Relaxed structures from a DFT study of one He atom on free-standing pristine monolayer 1H-TaS2

They can include metastable forms, forms that only their symmetry keeps from distorting, and reference structures, such as a clean host or a free molecule. Many lattices were held, and may come from another functional. Learned potentials proposed many of the starting structures, and made any amorphous part.

A sheet (1 He, 32 S and 16 Ta atoms), relaxed in rev-vdW-DF2:
49
Lattice="13.2938 0 0 -6.6469 11.5128 0 0 0 17" pbc="T T F"
S 1.658 0.958 5.356
S 4.983 0.961 5.368
S 8.31 0.957 5.351
S 11.631 0.958 5.357
S -0.002 3.835 5.353
S 3.323 3.838 5.359
S 6.642 3.837 5.361
S 9.972 3.834 5.352
S -1.66 6.709 5.354
S 1.664 6.713 5.363
S 4.983 6.713 5.358
S 8.306 6.714 5.368
S -3.329 9.595 5.361
S 0.005 9.594 5.354
S 3.322 9.594 5.354
S 6.644 9.595 5.356
Ta -0.002 1.918 6.924
Ta 3.313 1.917 6.924
Ta 6.666 1.911 6.924
Ta 9.968 1.916 6.923
Ta -1.662 4.79 6.922
Ta 1.653 4.788 6.923
Ta 4.985 4.796 6.925
Ta 8.322 4.781 6.924
Ta -3.308 7.67 6.923
Ta -0.006 7.677 6.922
Ta 3.327 7.685 6.924
Ta 6.641 7.682 6.924
Ta -1.651 10.54 6.924
Ta -4.99 10.553 6.925
Ta 1.667 10.556 6.924
Ta 4.982 10.551 6.924
S 1.657 0.958 8.494
S 4.983 0.96 8.48
S 8.311 0.957 8.496
S 11.63 0.959 8.49
S -0.003 3.836 8.492
S 3.322 3.837 8.489
S 6.643 3.837 8.487
S 9.973 3.834 8.493
S -1.66 6.709 8.491
S 1.663 6.714 8.483
S 4.983 6.714 8.491
S 8.306 6.715 8.48
S -3.328 9.594 8.487
S 0.005 9.593 8.492
S 3.322 9.595 8.495
S 6.644 9.595 8.492
He 6.674 11.068 11.649

A sheet (1 He, 32 S and 16 Ta atoms), relaxed in rev-vdW-DF2:
49
Lattice="13.2938 0 0 -6.6469 11.5128 0 0 0 17" pbc="T T F"
S 1.658 0.961 5.411
S 4.983 0.962 5.421
S 8.31 0.958 5.404
S 11.63 0.96 5.413
S -0.003 3.838 5.409
S 3.322 3.84 5.412
S 6.642 3.84 5.414
S 9.972 3.837 5.406
S -1.66 6.712 5.408
S 1.662 6.716 5.418
S 4.981 6.716 5.412
S 8.305 6.717 5.421
S -3.329 9.597 5.416
S 0.004 9.595 5.407
S 3.321 9.596 5.409
S 6.643 9.598 5.411
Ta -0.002 1.92 6.979
Ta 3.314 1.92 6.978
Ta 6.666 1.914 6.977
Ta 9.966 1.919 6.977
Ta -1.665 4.794 6.978
Ta 1.655 4.79 6.978
Ta 4.985 4.798 6.978
Ta 8.321 4.783 6.977
Ta -3.309 7.672 6.978
Ta -0.006 7.681 6.977
Ta 3.327 7.687 6.979
Ta 6.64 7.684 6.978
Ta -1.651 10.543 6.978
Ta -4.989 10.555 6.979
Ta 1.665 10.558 6.978
Ta 4.981 10.553 6.98
S 1.657 0.96 8.547
S 4.983 0.962 8.534
S 8.31 0.958 8.55
S 11.63 0.961 8.544
S -0.003 3.838 8.548
S 3.322 3.84 8.544
S 6.643 3.839 8.54
S 9.972 3.836 8.548
S -1.66 6.712 8.546
S 1.661 6.716 8.538
S 4.982 6.716 8.544
S 8.305 6.717 8.533
S -3.328 9.597 8.54
S 0.004 9.595 8.547
S 3.321 9.597 8.55
S 6.644 9.598 8.547
He -0.048 0.087 11.596

A sheet (1 He, 32 S and 16 Ta atoms), relaxed in rev-vdW-DF2:
49
Lattice="13.2938 0 0 -6.6469 11.5128 0 0 0 17" pbc="T T F"
S 4.991 0.947 6.946
S 8.308 0.944 6.923
S 1.683 0.974 6.941
S 6.647 3.837 6.934
S 9.984 3.846 6.923
S -0.01 3.874 6.916
S 3.313 3.853 6.943
S -1.648 6.718 6.906
S 1.647 6.725 6.931
S 4.966 6.718 6.941
S 8.322 6.718 6.946
S -3.297 9.579 6.92
S 0.006 9.581 6.908
S 3.287 9.584 6.916
S 6.645 9.569 6.942
S 11.6 0.978 6.951
He -0.001 0.001 8.501
Ta 3.365 1.934 8.5
Ta 6.678 1.914 8.5
Ta 0.002 2.038 8.5
Ta 9.909 1.955 8.5
Ta -1.677 4.838 8.5
Ta 1.651 4.817 8.5
Ta 5.011 4.784 8.5
Ta 8.328 4.775 8.5
Ta 6.655 7.631 8.5
Ta -3.268 7.654 8.5
Ta -0.021 7.685 8.5
Ta 3.303 7.674 8.5
Ta -4.885 10.496 8.5
Ta -1.616 10.516 8.5
Ta 1.62 10.548 8.5
Ta 4.882 10.492 8.5
S 11.6 0.978 10.05
S 4.991 0.947 10.054
S 8.308 0.944 10.078
S 1.683 0.974 10.059
S 6.647 3.837 10.066
S 9.984 3.846 10.077
S -0.01 3.874 10.084
S 3.313 3.853 10.058
S -1.648 6.718 10.094
S 1.647 6.725 10.069
S 4.967 6.718 10.059
S 8.322 6.718 10.054
S -3.297 9.579 10.08
S 0.006 9.581 10.092
S 3.287 9.584 10.085
S 6.645 9.568 10.058

A sheet (1 He, 32 S and 16 Ta atoms), relaxed in rev-vdW-DF2:
49
Lattice="13.2938 0 0 -6.6469 11.5128 0 0 0 17" pbc="T T F"
He 13.074 0.153 5.4
S 1.658 0.96 8.456
S 4.984 0.962 8.469
S 8.31 0.959 8.455
S 11.63 0.962 8.46
S -0.003 3.838 8.456
S 3.322 3.84 8.459
S 6.643 3.84 8.463
S 9.972 3.837 8.456
S -1.659 6.712 8.458
S 1.662 6.716 8.466
S 4.983 6.717 8.459
S 8.306 6.717 8.471
S -3.327 9.597 8.463
S 0.005 9.595 8.457
S 3.322 9.598 8.454
S 6.645 9.598 8.456
Ta -0.001 1.921 10.024
Ta 3.314 1.921 10.025
Ta 6.665 1.915 10.027
Ta 9.966 1.919 10.028
Ta -1.665 4.793 10.026
Ta 1.656 4.79 10.025
Ta 4.985 4.798 10.025
Ta 8.321 4.784 10.027
Ta -3.308 7.672 10.026
Ta -0.006 7.681 10.026
Ta 3.328 7.686 10.025
Ta 6.64 7.684 10.026
Ta -1.65 10.543 10.026
Ta -4.988 10.556 10.024
Ta 1.665 10.559 10.026
Ta 4.982 10.553 10.024
S 1.659 0.961 11.593
S 4.983 0.963 11.582
S 8.31 0.959 11.6
S 11.631 0.961 11.591
S -0.002 3.838 11.594
S 3.322 3.84 11.591
S 6.642 3.84 11.59
S 9.973 3.837 11.599
S -1.66 6.712 11.596
S 1.663 6.716 11.585
S 4.983 6.716 11.592
S 8.306 6.717 11.582
S -3.328 9.598 11.588
S 0.005 9.596 11.596
S 3.322 9.597 11.595
S 6.645 9.598 11.593
